Relaxed structures: Zn0.0625Cd0.9375Se/Cd0.0625Mg0.9375Se on Zn0.125Cd0.875Se(001)

Each layer is strained to the substrate's lattice, and an alloy is one quasirandom cell.

Bulk Cd0.0625Mg0.9375Se, strained in its (001) plane (1 Cd, 15 Mg and 16 Se atoms), relaxed in r2SCAN+rVV10:
32
Lattice="8.5659 0 0 0 8.5659 0 0 0 11.5577" pbc="T T T"
Mg 4.283 0.001 0.698
Mg 4.282 4.285 0.744
Mg 8.565 4.283 0.743
Cd 0.001 8.565 0.704
Se 2.194 0 2.205
Se 6.373 0 2.204
Se 2.14 4.284 2.185
Se 6.425 4.283 2.186
Mg 2.144 2.145 3.633
Mg 6.419 2.144 3.634
Mg 2.144 6.423 3.634
Mg 6.419 6.424 3.634
Se -0.001 2.131 5.064
Se 4.282 2.133 5.071
Se 0 6.434 5.064
Se 4.282 6.431 5.071
Mg 0 0 6.523
Mg 0.001 4.283 6.482
Mg 4.284 4.282 6.478
Mg 4.283 8.565 6.521
Se 2.149 4.282 7.912
Se 6.42 4.282 7.912
Se 2.144 0 7.959
Se 6.422 0 7.958
Mg 2.161 2.163 9.369
Mg 6.405 2.163 9.369
Mg 2.161 6.403 9.369
Mg 6.405 6.403 9.369
Se 0 2.204 10.779
Se 4.283 2.155 10.835
Se 0 6.36 10.778
Se 4.283 6.412 10.835

A superlattice of the two layers (24 Cd, 22 Mg, 48 Se and 2 Zn atoms), relaxed in r2SCAN:
96
Lattice="8.5659 0 0 0 8.5659 0 0 0 35.7248" pbc="T T T"
Zn 0 0 0.742
Cd 4.283 0 0.739
Cd 0 4.283 0.715
Cd 4.283 4.283 0.743
Se 2.028 0 2.165
Se 6.537 0 2.165
Se 2.135 4.283 2.273
Se 6.43 4.283 2.273
Cd 2.122 2.111 3.777
Cd 6.444 2.111 3.777
Cd 2.122 6.454 3.777
Cd 6.444 6.454 3.777
Se 4.283 2.134 5.319
Se 4.283 6.432 5.319
Se 0 2.141 5.353
Se 0 6.424 5.353
Cd 0 0 6.897
Cd 4.283 0 6.886
Cd 0 4.283 6.905
Cd 4.283 4.283 6.894
Se 2.142 0 8.439
Se 6.424 0 8.439
Se 2.135 4.283 8.471
Se 6.431 4.283 8.471
Cd 2.11 2.124 10.014
Cd 6.455 2.124 10.014
Cd 2.11 6.442 10.014
Cd 6.455 6.442 10.014
Se 4.283 2.137 11.518
Se 4.283 6.43 11.518
Se 0 2.026 11.627
Se 0 6.54 11.627
Cd 0 4.283 13.048
Cd 4.283 4.283 13.049
Zn 0 0 13.06
Cd 4.283 0 13.073
Se 2.026 0 14.494
Se 6.54 0 14.494
Se 2.145 4.283 14.59
Se 6.421 4.283 14.59
Cd 2.132 2.114 16.101
Cd 6.434 2.113 16.101
Cd 2.132 6.453 16.1
Cd 6.434 6.453 16.1
Se 4.283 2.123 17.661
Se 0 2.191 17.668
Se 0 6.375 17.667
Se 4.283 6.443 17.661
Cd 0 0 19.15
Mg 4.283 0 19.105
Mg 0 4.283 19.144
Mg 4.283 4.283 19.082
Se 2.208 0 20.62
Se 6.358 0 20.62
Se 2.157 4.283 20.554
Se 6.409 4.283 20.554
Mg 2.15 2.156 22.017
Mg 6.416 2.156 22.017
Mg 2.15 6.411 22.017
Mg 6.416 6.411 22.017
Se 0 2.143 23.443
Se 0 6.424 23.443
Se 4.283 2.146 23.459
Se 4.283 6.42 23.46
Mg 0 0 24.887
Mg 4.283 0 24.888
Mg 0 4.283 24.882
Mg 4.283 4.283 24.883
Se 2.143 0 26.328
Se 6.422 0 26.328
Se 2.146 4.283 26.309
Se 6.42 4.283 26.309
Mg 2.158 2.151 27.752
Mg 6.408 2.151 27.752
Mg 2.158 6.415 27.752
Mg 6.408 6.415 27.752
Se 0 2.206 29.147
Se 0 6.359 29.147
Se 4.283 2.158 29.215
Se 4.283 6.408 29.215
Cd 0 -0.001 30.62
Mg 4.283 0 30.625
Mg 0 4.283 30.659
Mg 4.283 4.283 30.69
Se 2.193 0 32.113
Se 6.373 0 32.113
Se 2.12 4.283 32.12
Se 6.446 4.283 32.12
Mg 2.117 2.129 33.546
Mg 6.448 2.128 33.546
Mg 2.117 6.437 33.546
Mg 6.448 6.437 33.546
Se 4.283 2.146 34.914
Se 4.283 6.419 34.914
Se 0 2.021 35.015
Se 0 6.544 35.016
